Relaxed point defects in Mg6NiO8 (Fm-3m)

Each is one defect in a periodic cell, named by the atoms that it adds and removes. Nearby atoms may have rearranged, and its site needn't be the most stable one. Unless it was free, the lattice is the bulk crystal's, which may come from another functional.

Sc in place of one Ni atom (Mg36Ni5O48Sc, charge +1, atomic moments summing to 1.8 μB), relaxed in r2SCAN:
90
Lattice="8.3274 -4.1637 4.1637 8.3274 4.1637 -4.1637 4.1637 8.3274 4.1637" pbc="T T T"
O 8.324 4.153 -2.116
O 10.409 6.238 -2.082
Mg 8.328 6.269 -2.058
Mg 6.218 4.158 -2.046
Mg 10.436 4.158 -2.048
O 8.327 1.888 0.007
Mg 6.252 2.075 0.006
Mg 10.402 2.075 0.004
Mg 14.55 2.114 -0.005
O 4.174 2.272 0.003
O 12.483 2.272 -0.001
Ni 4.165 4.163 0.001
O 6.054 4.164 0.013
O 10.599 4.162 0.01
Ni 12.492 4.164 0.002
O 14.385 4.172 -0.001
O 12.49 6.059 -0.001
Mg 6.247 6.243 -0.001
Mg 10.411 6.24 0.008
O 8.325 6.43 0.008
Ni 8.328 8.323 -0.003
O 10.218 8.312 -0.003
Mg 10.382 10.37 0.001
O 12.488 10.44 0.006
O 8.33 0.005 1.89
O 4.162 4.152 1.895
O 12.495 4.162 1.897
O 8.338 8.322 1.889
O 16.646 8.325 1.888
Mg 6.255 0.003 2.076
Mg 10.405 0.004 2.076
Mg 4.172 2.077 2.085
O 6.247 2.079 2.085
Mg 8.328 2.079 2.08
O 10.41 2.083 2.08
Mg 12.485 2.084 2.078
O 14.575 2.08 2.076
Mg 2.083 4.161 2.081
Mg 6.248 4.152 2.084
Mg 10.411 4.161 2.081
Mg 14.573 4.17 2.077
Mg 4.165 6.217 2.055
O 6.246 6.242 2.085
Mg 8.336 6.24 2.084
O 10.411 6.238 2.081
Mg 12.492 6.244 2.081
O 14.574 6.243 2.076
Mg 16.649 6.246 2.077
Mg 10.416 8.317 2.086
Mg 14.566 8.319 2.086
Mg 8.329 10.407 2.081
O 10.403 10.405 2.082
Mg 12.488 10.374 2.114
O 14.576 10.407 2.081
O 4.175 -0.002 2.273
O 12.483 0.002 2.273
O 8.326 4.161 2.264
O 16.66 4.171 2.267
O 12.491 8.318 2.271
O 14.766 4.159 4.149
O 8.333 -2.117 4.155
Mg 10.439 -2.047 4.16
O 10.603 0.011 4.164
O 12.496 1.893 4.153
Mg 6.247 2.079 4.162
Mg 10.41 2.083 4.153
O 8.331 2.263 4.163
O 6.436 4.151 4.163
Ni 8.328 4.158 4.159
O 10.221 4.162 4.152
O 8.338 6.05 4.162
O 16.647 6.051 4.159
Mg 6.272 6.209 4.166
Mg 10.419 6.248 4.157
Mg 14.569 6.248 4.155
O 12.494 6.433 4.155
Sc 4.164 8.325 4.163
O 6.219 8.329 4.159
O 10.592 8.325 4.163
Ni 12.492 8.324 4.162
O 14.392 8.325 4.162
O 18.765 8.321 4.166
O 10.411 2.084 6.243
Mg 10.385 4.164 6.21
Mg 14.603 4.164 6.208
Mg 8.329 6.243 6.244
O 10.408 6.242 6.244
O 14.581 6.244 6.243
Mg 12.496 6.277 6.212
O 12.497 4.169 6.278

Sc in place of one Ni atom (Mg36Ni5O48Sc, atomic moments summing to 0.9 μB), loosely relaxed in r2SCAN:
90
Lattice="8.3274 -4.1637 4.1637 8.3274 4.1637 -4.1637 4.1637 8.3274 4.1637" pbc="T T T"
O 8.33 4.151 -2.113
Mg 10.437 4.155 -2.062
O 10.409 6.243 -2.082
Mg 8.329 6.262 -2.062
O 2.049 0 0.002
O 8.325 1.887 0.004
Mg 2.109 2.098 -0.006
Mg 6.247 2.076 -0.001
Mg 10.404 2.079 -0.002
Mg 14.548 2.095 -0.012
O 4.172 2.271 -0.001
O 12.482 2.27 0
Ni 4.168 4.161 -0.009
O 6.058 4.164 0.004
O 10.603 4.163 0.006
Ni 12.495 4.162 0.006
O 14.387 4.167 0.001
O 12.49 6.062 -0.001
Mg 10.409 6.238 0.002
O 8.323 6.428 0.007
O 10.213 8.313 -0.005
O 12.481 10.429 0.003
O 8.326 0.004 1.888
O 4.162 4.153 1.887
O 12.492 4.161 1.904
O 8.33 8.319 1.888
O 16.64 8.321 1.879
Mg 6.248 -0.003 2.08
Mg 10.404 -0.001 2.077
Mg 14.549 -0.011 2.092
Mg 4.165 2.074 2.081
O 6.243 2.076 2.078
Mg 8.325 2.078 2.077
O 10.407 2.079 2.076
Mg 12.486 2.08 2.074
O 14.573 2.077 2.077
Mg 2.08 4.159 2.078
Mg 6.245 4.153 2.081
Mg 10.408 4.159 2.078
Mg 14.571 4.164 2.076
O 6.24 6.239 2.079
Mg 8.328 6.239 2.083
O 10.405 6.239 2.079
Mg 12.488 6.241 2.078
O 14.57 6.241 2.076
Mg 16.648 6.246 2.076
Mg 6.263 8.327 2.065
Mg 10.409 8.318 2.08
Mg 14.565 8.32 2.077
O 10.401 10.398 2.083
Mg 12.488 10.377 2.105
O 14.574 10.398 2.084
O 4.172 -0.001 2.279
O 12.482 -0.001 2.264
O 8.324 4.158 2.254
O 16.653 4.166 2.265
O 12.486 8.315 2.268
O 10.213 4.156 4.149
O 8.332 -2.11 4.153
O 10.604 0.005 4.161
O 12.492 1.891 4.15
Mg 6.244 2.078 4.159
Mg 10.407 2.081 4.154
Mg 14.571 2.078 4.16
O 8.326 2.253 4.156
O 6.43 4.152 4.156
Ni 8.322 4.151 4.152
O 14.759 4.156 4.154
Ni 16.65 4.159 4.16
O 8.331 6.044 4.157
O 16.64 6.048 4.158
Mg 6.265 6.224 4.167
Mg 10.409 6.24 4.157
Mg 14.565 6.243 4.155
Mg 18.704 6.221 4.161
O 12.488 6.431 4.152
O 10.588 8.322 4.161
Ni 12.486 8.323 4.16
O 14.386 8.323 4.159
O 18.758 8.319 4.155
O 10.404 2.075 6.237
Mg 12.484 2.058 6.219
Mg 10.376 4.162 6.219
Mg 8.324 6.241 6.242
O 10.402 6.246 6.235
O 14.575 6.246 6.236
Mg 16.652 6.241 6.242
Mg 12.488 6.269 6.215
O 12.482 4.168 6.265
Sc 12.485 4.159 8.321

Sc in place of one Ni atom (Mg78Ni12O104Sc, charge -1), loosely relaxed in r2SCAN:
195
Lattice="12.4911 0 -4.1637 4.1637 -12.4911 0 0 4.1637 -12.4911" pbc="T T T"
O 12.486 -4.158 -14.756
O 8.322 -0.005 -14.756
Mg 14.563 -8.328 -14.564
O 10.409 -6.245 -14.573
Mg 12.492 -6.247 -14.574
O 14.561 -6.235 -14.561
Mg 10.409 -4.164 -14.572
Mg 14.574 -4.166 -14.574
O 10.409 -2.082 -14.573
Mg 12.491 -2.081 -14.57
Mg 10.411 0.001 -14.574
Mg 8.329 2.083 -14.574
O 10.398 2.07 -14.561
Mg 12.491 2.073 -14.563
O 12.478 -8.328 -14.371
O 12.491 -0.011 -14.37
O 6.231 -8.327 -12.49
O 10.582 -8.328 -12.486
Ni 12.482 -8.328 -12.484
O 14.37 -8.328 -12.48
O 12.485 -6.43 -12.486
O 4.164 -6.261 -12.49
Mg 6.255 -6.236 -12.491
Mg 10.409 -6.243 -12.491
Mg 14.574 -6.247 -12.492
O 8.339 -6.045 -12.491
O 6.448 -4.152 -12.491
Ni 8.335 -4.157 -12.491
O 10.235 -4.159 -12.491
O 14.756 -4.159 -12.486
O 8.334 -2.257 -12.491
Mg 6.251 -2.082 -12.491
Mg 10.412 -2.082 -12.491
O 4.169 -1.909 -12.491
O 12.492 -1.907 -12.486
O 2.283 -0.013 -12.491
Ni 4.17 -0.009 -12.492
O 6.071 -0.006 -12.493
O 10.593 -0.005 -12.485
Ni 12.492 -0.007 -12.482
O 4.175 1.879 -12.491
O 12.491 1.88 -12.478
Mg 2.091 2.072 -12.492
Mg 6.245 2.079 -12.491
Mg 10.41 2.083 -12.492
O 8.321 2.264 -12.486
O 12.485 -8.329 -10.584
O 8.333 -4.159 -10.593
O 4.168 -0.006 -10.594
O 12.491 -0.005 -10.582
O 4.163 -8.327 -10.425
Mg 6.255 -8.328 -10.399
Mg 10.409 -8.328 -10.404
Mg 14.57 -8.328 -10.41
Mg 4.164 -6.235 -10.399
O 6.257 -6.234 -10.398
Mg 8.326 -6.247 -10.41
O 10.41 -6.246 -10.409
Mg 12.491 -6.249 -10.409
O 14.573 -6.246 -10.409
Mg 6.244 -4.165 -10.411
Mg 10.411 -4.165 -10.411
O 2.082 -2.082 -10.408
Mg 4.163 -2.082 -10.407
O 6.246 -2.081 -10.409
Mg 8.328 -2.08 -10.411
O 10.409 -2.083 -10.41
Mg 12.491 -2.087 -10.409
Mg 2.08 0.001 -10.41
Mg 6.245 0 -10.413
Mg 10.407 0 -10.409
O 2.094 2.07 -10.398
Mg 4.162 2.083 -10.411
O 6.246 2.082 -10.409
Mg 8.327 2.081 -10.409
O 10.408 2.082 -10.409
O 8.339 -8.328 -10.207
O 4.164 -4.152 -10.208
O 12.491 -4.17 -10.234
O 8.323 0 -10.235
O 12.486 -10.593 -8.332
Mg 14.574 -10.411 -8.326
O 6.447 -8.327 -8.315
Ni 8.334 -8.328 -8.32
O 10.234 -8.328 -8.321
O 14.755 -8.323 -8.333
O 8.333 -6.429 -8.321
Mg 6.244 -6.247 -8.328
Mg 10.411 -6.248 -8.327
Mg 14.572 -6.246 -8.327
O 12.491 -6.071 -8.332
O 4.163 -6.043 -8.316
Ni 4.163 -4.157 -8.321
O 6.062 -4.158 -8.322
O 10.592 -4.17 -8.333
Ni 12.491 -4.171 -8.334
O 4.163 -2.257 -8.323
O 12.491 -2.284 -8.339
Mg 2.082 -2.082 -8.327
Mg 6.244 -2.08 -8.328
Mg 10.411 -2.081 -8.326
O 8.322 -1.898 -8.333
O 1.899 -0.005 -8.321
O 6.42 0 -8.334
Ni 8.321 0 -8.335
O 10.208 0 -8.34
Mg 2.081 2.083 -8.329
Mg 6.245 2.082 -8.327
O 4.169 2.265 -8.322
O 8.332 -8.328 -6.42
O 4.163 -4.157 -6.421
O 12.491 -4.176 -6.447
O 8.316 0 -6.448
O 14.56 -10.397 -6.257
O 10.397 -2.094 -6.257
Mg 12.491 -2.092 -6.255
Mg 6.246 0 -6.251
Mg 10.4 0 -6.255
O 6.246 -10.409 -6.246
Mg 8.327 -10.409 -6.246
O 10.409 -10.409 -6.246
Mg 12.492 -10.41 -6.244
Mg 6.248 -8.328 -6.245
Mg 10.409 -8.328 -6.242
Mg 14.574 -8.329 -6.244
Mg 4.163 -6.24 -6.246
O 6.245 -6.245 -6.245
Mg 8.327 -6.247 -6.243
O 10.409 -6.246 -6.245
Mg 12.491 -6.246 -6.248
O 14.573 -6.246 -6.246
Mg 2.082 -4.164 -6.245
Mg 6.243 -4.163 -6.244
Mg 10.41 -4.163 -6.244
O 2.082 -2.082 -6.245
Mg 4.163 -2.079 -6.245
O 6.245 -2.082 -6.246
Mg 8.328 -2.08 -6.245
Mg 2.084 0 -6.245
O 12.491 0 -6.231
Mg 0 2.082 -6.246
O 4.163 -8.322 -6.073
O 12.486 -8.322 -6.061
O 8.321 -4.169 -6.062
O 4.169 0.001 -6.07
O 8.333 -10.592 -4.168
Mg 6.244 -10.411 -4.162
Mg 10.41 -10.407 -4.163
Mg 14.564 -10.4 -4.163
O 4.163 -10.208 -4.176
O 12.48 -10.206 -4.163
Ni 4.163 -8.321 -4.172
O 6.061 -8.322 -4.169
O 10.584 -8.322 -4.162
Ni 12.484 -8.319 -4.162
O 14.371 -8.315 -4.163
O 4.162 -6.421 -4.169
O 12.486 -6.418 -4.163
Mg 6.242 -6.246 -4.163
Mg 10.404 -6.245 -4.163
O 8.321 -6.07 -4.163
O 1.899 -4.169 -4.169
O 6.42 -4.168 -4.164
Ni 8.32 -4.17 -4.163
O 10.207 -4.175 -4.163
O 8.315 -2.283 -4.164
Mg 2.081 -2.08 -4.162
Mg 6.245 -2.084 -4.164
Mg 10.399 -2.091 -4.163
O 12.49 -2.067 -4.164
O 4.169 -1.898 -4.169
O 2.285 0 -4.175
Ni 4.172 0.001 -4.17
O 6.073 0 -4.169
O 10.425 0 -4.164
O 4.163 -8.316 -2.285
O 4.176 0 -2.283
Mg 4.163 -10.4 -2.091
O 6.256 -10.398 -2.094
Mg 8.326 -10.41 -2.08
Mg 6.244 -8.329 -2.081
Mg 4.163 -6.246 -2.084
O 6.246 -6.246 -2.082
Mg 8.327 -6.246 -2.082
Mg 2.08 -4.162 -2.081
Mg 6.246 -4.164 -2.083
O 2.094 -2.093 -2.094
Mg 4.162 -2.081 -2.08
O 6.246 -2.083 -2.082
Mg 2.091 0 -2.091
Mg 6.245 0 -2.082
O 8.333 -8.323 -1.899
O 4.169 -4.17 -1.899
Mg 2.082 -6.246 0
Sc 0.001 -0.001 -0.001
